Relaxed surfaces of SiGeCo6 (P4/mmm)

Miller indices refer to the conventional cell with roughly a = 4.0 Å, c = 5.6 Å. A slab's termination, or an adsorbate's site, needn't be the most stable one. Unless it was free, the lattice is the bulk crystal's, which may come from another functional.

A (112) slab (30 Co, 5 Ge and 5 Si atoms, net moment 41.9 μB), relaxed in RPBE:
40
Lattice="5.6715 0 0 0 8.0471 0 0 0 22.1206" pbc="T T F"
Ge 2.836 2.036 6.842
Co 0 6.054 7.027
Co 0 2.027 7.067
Co 1.386 4.066 7.135
Co 4.286 4.066 7.135
Si 2.836 6.04 7.064
Co 1.431 8.03 7.108
Co 4.24 8.03 7.108
Co 2.836 0.03 9.032
Co 2.836 4.047 9.006
Co 1.404 6.031 9.046
Co 4.267 6.031 9.046
Ge 0 0.036 9.067
Co 1.442 2.066 9.076
Co 4.23 2.066 9.076
Si 0 4.037 9.059
Co 1.422 4.035 11.025
Co 4.25 4.035 11.025
Co 1.422 0.068 11.096
Co 4.25 0.068 11.096
Co 0 2.051 11.06
Si 2.836 2.051 11.06
Co 0 6.075 11.06
Ge 2.836 6.075 11.06
Co 1.442 2.037 13.045
Co 4.23 2.037 13.045
Si 0 0.065 13.062
Co 2.836 0.056 13.114
Ge 0 4.067 13.054
Co 2.836 4.073 13.089
Co 1.404 6.119 13.075
Co 4.267 6.119 13.075
Co 1.386 0.036 14.985
Co 4.286 0.036 14.985
Co 1.431 4.12 15.012
Co 4.24 4.12 15.012
Co 0 2.076 15.053
Co 0 6.095 15.094
Si 2.836 6.11 15.057
Ge 2.836 2.067 15.279

A (112) slab with O added as an adsorbate (60 Co, 10 Ge, 1 O and 10 Si atoms, net moment 83.2 μB), relaxed in RPBE with the first 48 atoms held:
81
Lattice="5.6715 8.0471 0 -5.6715 8.0471 0 0 0 22.1206" pbc="T T F"
Ge -2.836 10.083 5.592
Ge 2.836 10.083 5.592
Co 0 2.027 5.817
Si -2.836 6.04 5.814
Si 2.836 6.04 5.814
Co 0 6.054 5.777
Co 0 10.074 5.817
Co 0 14.101 5.777
Co -1.386 4.066 5.885
Co 1.386 4.066 5.885
Co -4.24 8.03 5.858
Co -1.431 8.03 5.858
Co 1.431 8.03 5.858
Co 4.24 8.03 5.858
Co -1.386 12.113 5.885
Co 1.386 12.113 5.885
Ge 0 0.036 7.817
Co -1.442 2.066 7.826
Co 1.442 2.066 7.826
Co -2.836 4.047 7.756
Si 0 4.037 7.809
Co 2.836 4.047 7.756
Co -1.404 6.031 7.796
Co 1.404 6.031 7.796
Co -2.836 8.077 7.782
Ge 0 8.083 7.817
Co 2.836 8.077 7.782
Co -1.442 10.113 7.826
Co 1.442 10.113 7.826
Si 0 12.085 7.809
Co -1.404 14.078 7.796
Co 1.404 14.078 7.796
Co 0 2.051 9.81
Co -1.422 4.035 9.775
Co 1.422 4.035 9.775
Ge -2.836 6.075 9.81
Co 0 6.075 9.81
Ge 2.836 6.075 9.81
Co -4.25 8.115 9.846
Co -1.422 8.115 9.846
Co 1.422 8.115 9.846
Co 4.25 8.115 9.846
Si -2.836 10.098 9.81
Co 0 10.098 9.81
Si 2.836 10.098 9.81
Co -1.422 12.082 9.775
Co 1.422 12.082 9.775
Co 0 14.122 9.81
Si 0.001 0.076 11.803
Co -1.441 2.047 11.807
Ge 0 4.072 11.807
Co 2.845 4.081 11.821
Co -4.272 6.115 11.821
Co 1.382 6.12 11.846
Co 4.277 6.128 11.832
Si 0.004 8.104 11.794
Co -4.224 10.093 11.79
Co -1.445 10.083 11.785
Co 1.44 10.081 11.783
Ge -0.014 12.11 11.782
Co -2.825 4.087 11.851
Co -1.416 6.116 11.855
Co -2.833 8.094 11.855
Co 2.839 8.103 11.857
Co 1.46 4.121 13.748
Co -4.268 8.084 13.729
Co 1.369 8.067 13.722
Co 4.301 8.072 13.732
Co -1.371 8.171 13.697
Co 1.413 12.149 13.719
Co 0.033 2.056 13.803
Co -1.404 3.999 13.798
Si 2.824 6.116 13.793
Co 0.01 10.15 13.794
Co -1.428 12.179 13.755
Si -2.908 6.135 13.872
Co 0.028 14.136 13.853
Co 0.023 6.093 13.955
Ge -2.841 10.13 14.036
Ge 2.808 10.068 14.011
O -1.626 5.641 14.926

A (112) slab with O added as an adsorbate (60 Co, 10 Ge, 1 O and 10 Si atoms, net moment 83.2 μB), relaxed in RPBE with the first 48 atoms held:
81
Lattice="5.6715 8.0471 0 -5.6715 8.0471 0 0 0 22.1206" pbc="T T F"
Ge -2.836 10.083 5.592
Ge 2.836 10.083 5.592
Co 0 2.027 5.817
Si -2.836 6.04 5.814
Si 2.836 6.04 5.814
Co 0 6.054 5.777
Co 0 10.074 5.817
Co 0 14.101 5.777
Co -1.386 4.066 5.885
Co 1.386 4.066 5.885
Co -4.24 8.03 5.858
Co -1.431 8.03 5.858
Co 1.431 8.03 5.858
Co 4.24 8.03 5.858
Co -1.386 12.113 5.885
Co 1.386 12.113 5.885
Ge 0 0.036 7.817
Co -1.442 2.066 7.826
Co 1.442 2.066 7.826
Co -2.836 4.047 7.756
Si 0 4.037 7.809
Co 2.836 4.047 7.756
Co -1.404 6.031 7.796
Co 1.404 6.031 7.796
Co -2.836 8.077 7.782
Ge 0 8.083 7.817
Co 2.836 8.077 7.782
Co -1.442 10.113 7.826
Co 1.442 10.113 7.826
Si 0 12.085 7.809
Co -1.404 14.078 7.796
Co 1.404 14.078 7.796
Co 0 2.051 9.81
Co -1.422 4.035 9.775
Co 1.422 4.035 9.775
Ge -2.836 6.075 9.81
Co 0 6.075 9.81
Ge 2.836 6.075 9.81
Co -4.25 8.115 9.846
Co -1.422 8.115 9.846
Co 1.422 8.115 9.846
Co 4.25 8.115 9.846
Si -2.836 10.098 9.81
Co 0 10.098 9.81
Si 2.836 10.098 9.81
Co -1.422 12.082 9.775
Co 1.422 12.082 9.775
Co 0 14.122 9.81
Si 0 0.086 11.793
Co -1.43 2.039 11.829
Co 1.43 2.039 11.829
Ge 0 4.049 11.792
Co -4.287 6.13 11.814
Co 4.287 6.13 11.814
Si 0 8.06 11.799
Co -1.424 10.055 11.782
Co 1.424 10.055 11.782
Co -2.814 12.1 11.81
Ge 0 12.102 11.774
Co 2.814 12.1 11.81
Co -1.394 6.077 11.878
Co 1.394 6.077 11.878
Co -2.832 8.087 11.864
Co 2.832 8.087 11.864
Co -1.349 8.036 13.728
Co 1.349 8.036 13.728
Co -4.315 8.177 13.724
Co 4.315 8.177 13.724
Co -1.371 12.194 13.741
Co 1.371 12.194 13.741
Co -1.695 4.166 13.833
Co 1.695 4.166 13.833
Si -2.932 6.188 13.8
Si 2.932 6.188 13.8
Co 0 10.12 13.805
Co 0 14.201 13.847
Co 0 2.261 13.921
Co 0 5.972 13.982
Ge -2.727 10.088 14
Ge 2.727 10.088 14
O 0 4.113 14.773

A (112) slab with O added as an adsorbate (60 Co, 10 Ge, 1 O and 10 Si atoms, net moment 83.1 μB), relaxed in RPBE with the first 48 atoms held:
81
Lattice="5.6715 8.0471 0 -5.6715 8.0471 0 0 0 22.1206" pbc="T T F"
Ge -2.836 10.083 5.592
Ge 2.836 10.083 5.592
Co 0 2.027 5.817
Si -2.836 6.04 5.814
Si 2.836 6.04 5.814
Co 0 6.054 5.777
Co 0 10.074 5.817
Co 0 14.101 5.777
Co -1.386 4.066 5.885
Co 1.386 4.066 5.885
Co -4.24 8.03 5.858
Co -1.431 8.03 5.858
Co 1.431 8.03 5.858
Co 4.24 8.03 5.858
Co -1.386 12.113 5.885
Co 1.386 12.113 5.885
Ge 0 0.036 7.817
Co -1.442 2.066 7.826
Co 1.442 2.066 7.826
Co -2.836 4.047 7.756
Si 0 4.037 7.809
Co 2.836 4.047 7.756
Co -1.404 6.031 7.796
Co 1.404 6.031 7.796
Co -2.836 8.077 7.782
Ge 0 8.083 7.817
Co 2.836 8.077 7.782
Co -1.442 10.113 7.826
Co 1.442 10.113 7.826
Si 0 12.085 7.809
Co -1.404 14.078 7.796
Co 1.404 14.078 7.796
Co 0 2.051 9.81
Co -1.422 4.035 9.775
Co 1.422 4.035 9.775
Ge -2.836 6.075 9.81
Co 0 6.075 9.81
Ge 2.836 6.075 9.81
Co -4.25 8.115 9.846
Co -1.422 8.115 9.846
Co 1.422 8.115 9.846
Co 4.25 8.115 9.846
Si -2.836 10.098 9.81
Co 0 10.098 9.81
Si 2.836 10.098 9.81
Co -1.422 12.082 9.775
Co 1.422 12.082 9.775
Co 0 14.122 9.81
Si 0 0.085 11.785
Co -2.842 4.088 11.824
Ge 0 4.051 11.797
Co 2.842 4.088 11.824
Co -1.387 6.116 11.808
Co 1.387 6.116 11.808
Si 0 8.12 11.798
Co -4.228 10.07 11.807
Co -1.438 10.089 11.791
Co 1.438 10.089 11.791
Co 4.228 10.07 11.807
Ge 0 12.132 11.81
Co -4.292 6.148 11.853
Co 4.292 6.148 11.853
Co -2.833 8.096 11.863
Co 2.833 8.096 11.863
Co -1.442 4.122 13.749
Co 1.442 4.122 13.749
Co -1.385 8.078 13.723
Co 1.385 8.078 13.723
Co 0 2.168 13.827
Si -2.805 6.112 13.762
Co 0 6.086 13.842
Si 2.805 6.112 13.762
Co -4.334 8.092 13.781
Co 4.334 8.092 13.781
Co 0 10.127 13.804
Co -1.448 12.148 13.751
Co 1.448 12.148 13.751
Ge -2.842 10.092 14.009
Ge 2.842 10.092 14.009
Co 0 14.065 13.982
O 0 15.618 15.025

A (112) slab (60 Co, 10 Ge and 10 Si atoms, net moment 83.6 μB), relaxed in RPBE with the first 48 atoms held:
80
Lattice="5.6715 8.0471 0 -5.6715 8.0471 0 0 0 22.1206" pbc="T T F"
Ge -2.836 10.083 5.592
Ge 2.836 10.083 5.592
Co 0 2.027 5.817
Si -2.836 6.04 5.814
Si 2.836 6.04 5.814
Co 0 6.054 5.777
Co 0 10.074 5.817
Co 0 14.101 5.777
Co -1.386 4.066 5.885
Co 1.386 4.066 5.885
Co -4.24 8.03 5.858
Co -1.431 8.03 5.858
Co 1.431 8.03 5.858
Co 4.24 8.03 5.858
Co -1.386 12.113 5.885
Co 1.386 12.113 5.885
Ge 0 0.036 7.817
Co -1.442 2.066 7.826
Co 1.442 2.066 7.826
Co -2.836 4.047 7.756
Si 0 4.037 7.809
Co 2.836 4.047 7.756
Co -1.404 6.031 7.796
Co 1.404 6.031 7.796
Co -2.836 8.077 7.782
Ge 0 8.083 7.817
Co 2.836 8.077 7.782
Co -1.442 10.113 7.826
Co 1.442 10.113 7.826
Si 0 12.085 7.809
Co -1.404 14.078 7.796
Co 1.404 14.078 7.796
Co 0 2.051 9.81
Co -1.422 4.035 9.775
Co 1.422 4.035 9.775
Ge -2.836 6.075 9.81
Co 0 6.075 9.81
Ge 2.836 6.075 9.81
Co -4.25 8.115 9.846
Co -1.422 8.115 9.846
Co 1.422 8.115 9.846
Co 4.25 8.115 9.846
Si -2.836 10.098 9.81
Co 0 10.098 9.81
Si 2.836 10.098 9.81
Co -1.422 12.082 9.775
Co 1.422 12.082 9.775
Co 0 14.122 9.81
Si 0 0.068 11.808
Co -2.836 4.075 11.836
Ge 0 4.063 11.801
Co 2.836 4.075 11.836
Co -4.269 6.119 11.824
Co -1.401 6.118 11.825
Co 1.401 6.118 11.825
Co 4.269 6.119 11.824
Si 0 8.114 11.808
Co -4.228 10.084 11.793
Co -1.443 10.085 11.792
Co 1.443 10.085 11.792
Co 4.228 10.084 11.793
Ge 0 12.111 11.801
Co -2.835 8.1 11.863
Co 2.835 8.1 11.863
Co -4.287 8.088 13.733
Co -1.384 8.087 13.733
Co 1.384 8.087 13.733
Co 4.287 8.088 13.733
Co 0 2.081 13.807
Co -1.43 4.123 13.759
Co 1.43 4.123 13.759
Si -2.835 6.111 13.803
Si 2.835 6.111 13.803
Co 0 10.128 13.802
Co -1.431 12.17 13.759
Co 1.431 12.17 13.759
Co 0 14.146 13.841
Co 0 6.099 13.852
Ge -2.836 10.117 14.025
Ge 2.836 10.117 14.025

A (112) slab (42 Co, 7 Ge and 7 Si atoms, net moment 64.8 μB), relaxed in r2SCAN:
56
Lattice="5.5876 0 0 0 7.933 0 0 0 25.9702" pbc="T T F"
Ge 2.794 2.039 6.838
Si 2.794 5.976 7.042
Co 1.393 0.011 7.054
Co 4.195 0.011 7.054
Co 0 2.016 7.071
Co 1.361 4.03 7.127
Co 4.226 4.03 7.127
Co 0 5.996 7.082
Ge 0 0.036 9.025
Co 2.794 0.05 8.951
Co 1.432 2.055 9.037
Co 4.156 2.055 9.037
Si 0 4.018 9.037
Co 2.794 4 8.978
Co 1.42 5.961 9.033
Co 4.167 5.961 9.033
Co 1.404 0.079 11.02
Co 4.183 0.079 11.02
Co 0 2.029 10.978
Si 2.794 2.038 11.009
Co 1.399 3.985 10.971
Co 4.189 3.985 10.971
Co 0 6.002 11.014
Ge 2.794 5.999 11.038
Co 1.387 2.015 12.947
Co 4.201 2.015 12.947
Si 0 0.062 12.985
Co 2.794 0.062 12.985
Ge 0 4.028 12.985
Co 2.794 4.028 12.985
Co 1.387 6.041 13.024
Co 4.201 6.041 13.024
Ge 2.794 2.058 14.932
Co 1.404 0.044 14.95
Co 4.183 0.044 14.95
Co 0 2.054 14.957
Co 1.399 4.071 14.999
Co 4.189 4.071 14.999
Co 0 6.027 14.992
Si 2.794 6.018 14.961
Ge 0 0.087 16.945
Co 1.42 2.095 16.937
Co 4.167 2.095 16.937
Si 0 4.038 16.933
Co 1.432 6.001 16.933
Co 4.156 6.001 16.933
Co 2.794 0.073 17.019
Co 2.794 4.056 16.992
Co 1.361 4.026 18.843
Co 4.226 4.026 18.843
Co 1.393 0.112 18.916
Co 4.195 0.112 18.916
Co 0 2.06 18.888
Si 2.794 2.08 18.929
Co 0 6.04 18.899
Ge 2.794 6.018 19.132

A (001) slab (24 Co, 4 Ge and 4 Si atoms, net moment 37.3 μB), relaxed in r2SCAN with the first 16 atoms held:
32
Lattice="5.5876 0 0 0 5.5876 0 0 0 23.8383" pbc="T T F"
Si 0 0 9.826
Co 2.794 0 9.826
Co 0 2.794 9.826
Si 2.794 2.794 9.826
Co 1.397 1.397 11.197
Co 4.191 1.397 11.197
Co 1.397 4.191 11.197
Co 4.191 4.191 11.197
Co 0 0 12.641
Ge 2.794 0 12.641
Ge 0 2.794 12.641
Co 2.794 2.794 12.641
Co 1.397 1.397 14.085
Co 4.191 1.397 14.085
Co 1.397 4.191 14.085
Co 4.191 4.191 14.085
Co 0 0 7.031
Ge 2.794 0 7.014
Ge 0 2.794 7.014
Co 2.794 2.794 7.031
Co 1.397 1.397 8.467
Co 4.191 1.397 8.467
Co 1.397 4.191 8.467
Co 4.191 4.191 8.467
Si 0 0 15.451
Si 2.794 2.794 15.451
Co 2.794 0 15.596
Co 0 2.794 15.596
Co 1.397 1.397 16.755
Co 4.191 1.397 16.755
Co 1.397 4.191 16.755
Co 4.191 4.191 16.755

A (113) slab (48 Co, 8 Ge and 8 Si atoms, net moment 74.8 μB), relaxed in r2SCAN with the first 24 atoms held:
64
Lattice="5.5876 0 0 2.7938 10.0975 0 0 0 26.0649" pbc="T T F"
Co 1.397 0.427 10.845
Co 4.191 0.427 10.845
Co 2.794 2.392 11.265
Ge 5.588 2.392 11.265
Co 1.397 4.356 11.684
Co 4.191 4.356 11.684
Co 2.794 6.281 12.044
Si 5.588 6.281 12.044
Co 4.191 8.205 12.403
Co 6.985 8.205 12.403
Ge 2.794 0.073 12.823
Co 5.588 0.073 12.823
Co 1.397 2.037 13.242
Co 4.191 2.037 13.242
Si 2.794 3.962 13.602
Co 5.588 3.962 13.602
Co 4.191 5.886 13.961
Co 6.985 5.886 13.961
Ge 2.794 7.851 14.381
Co 5.588 7.851 14.381
Co 4.191 9.816 14.8
Co 6.985 9.816 14.8
Co 2.794 1.643 15.16
Si 5.588 1.643 15.16
Co 1.418 1.256 7.121
Co 4.17 1.255 7.121
Co 2.794 3.108 7.444
Si 5.587 3.154 7.374
Co 1.408 5.061 7.788
Co 4.18 5.061 7.788
Ge 5.588 7.077 7.976
Co 2.794 7.023 8.193
Co 4.149 9.006 8.541
Co 7.026 9.006 8.541
Co 5.588 0.789 8.848
Si 2.794 0.828 8.969
Co 1.369 2.759 9.337
Co 4.219 2.76 9.337
Co 5.588 4.735 9.645
Ge 2.794 4.704 9.723
Co 4.219 6.672 10.123
Co 6.956 6.672 10.123
Co 5.588 8.608 10.407
Si 2.794 8.604 10.46
Co 1.424 3.562 15.537
Co 4.164 3.562 15.537
Ge 5.588 5.53 15.928
Co 2.794 5.515 15.995
Co 4.179 7.501 16.329
Co 6.997 7.501 16.329
Co 2.794 9.443 16.746
Si 5.588 9.424 16.672
Co 1.38 1.272 17.063
Co 4.208 1.273 17.063
Co 5.588 3.249 17.535
Ge 2.794 3.207 17.656
Co 4.195 5.205 17.88
Co 6.98 5.205 17.88
Co 5.588 7.086 18.232
Si 2.794 7.147 18.265
Co 4.263 9.017 18.537
Co 6.913 9.018 18.537
Ge 5.588 0.756 19.049
Co 2.794 0.919 18.993

A (111) slab (72 Co, 12 Ge and 12 Si atoms, net moment 111.8 μB), relaxed in r2SCAN:
96
Lattice="5.5876 0 0 0 12.5723 0 0 0 29.0363" pbc="T T F"
Co 0 11.317 7.1
Si 2.794 11.241 7.224
Co 1.346 9.485 7.749
Co 4.242 9.485 7.749
Co 1.478 3.26 7.765
Co 4.11 3.26 7.765
Ge 0 1.346 8.107
Ge 2.794 7.537 8.106
Co 2.794 1.347 8.185
Co 0 7.538 8.271
Co 1.381 5.634 8.85
Co 4.206 5.634 8.85
Co 1.375 12.017 8.918
Co 4.212 12.017 8.918
Co 0 3.817 9.455
Si 0 10.123 9.541
Co 2.794 10.118 9.513
Si 2.794 3.811 9.58
Co 1.418 8.254 10.135
Co 4.169 8.254 10.135
Co 1.365 1.934 10.165
Co 4.223 1.934 10.165
Co 2.794 6.316 10.639
Ge 0 6.326 10.742
Co 0 0.055 10.797
Ge 2.794 0.059 10.797
Co 1.399 4.417 11.389
Co 4.188 4.417 11.389
Co 1.392 10.72 11.394
Co 4.196 10.72 11.394
Si 0 2.587 12.024
Co 2.794 2.556 12.013
Co 0 8.844 11.991
Si 2.794 8.865 11.992
Co 1.413 6.995 12.614
Co 4.174 6.995 12.614
Co 1.387 0.724 12.675
Co 4.201 0.724 12.675
Co 0 5.1 13.271
Ge 2.794 5.082 13.271
Ge 0 11.367 13.302
Co 2.794 11.38 13.292
Co 1.394 3.169 13.875
Co 4.194 3.169 13.875
Co 1.398 9.439 13.852
Co 4.189 9.439 13.852
Co 0 1.328 14.545
Si 0 7.588 14.486
Co 2.794 7.597 14.491
Si 2.794 1.337 14.551
Co 1.4 5.756 15.162
Co 4.187 5.756 15.162
Co 1.396 12.059 15.184
Co 4.192 12.059 15.184
Co 0 10.117 15.744
Ge 2.794 10.131 15.734
Ge 0 3.843 15.765
Co 2.794 3.825 15.765
Co 1.381 1.93 16.423
Co 4.207 1.93 16.423
Co 1.407 8.201 16.361
Co 4.181 8.201 16.361
Si 0 0.06 17.044
Co 2.794 0.082 17.046
Si 2.794 6.338 17.012
Co 0 6.369 17.023
Co 1.395 4.508 17.647
Co 4.193 4.508 17.647
Co 1.402 10.777 17.643
Co 4.185 10.777 17.643
Ge 0 8.866 18.239
Co 2.794 8.87 18.24
Ge 2.794 2.599 18.294
Co 0 2.609 18.397
Co 1.376 0.671 18.902
Co 4.212 0.671 18.902
Co 1.429 6.991 18.871
Co 4.158 6.991 18.871
Si 0 5.114 19.456
Co 0 11.379 19.524
Si 2.794 11.374 19.495
Co 2.794 5.108 19.581
Co 1.418 9.481 20.118
Co 4.169 9.481 20.118
Co 1.412 3.291 20.187
Co 4.175 3.291 20.187
Co 2.794 1.387 20.765
Ge 0 1.388 20.93
Co 0 7.578 20.851
Ge 2.794 7.579 20.93
Co 1.316 5.665 21.271
Co 4.272 5.665 21.271
Co 1.448 12.013 21.288
Co 4.14 12.013 21.288
Si 0 10.257 21.812
Co 2.794 10.18 21.936
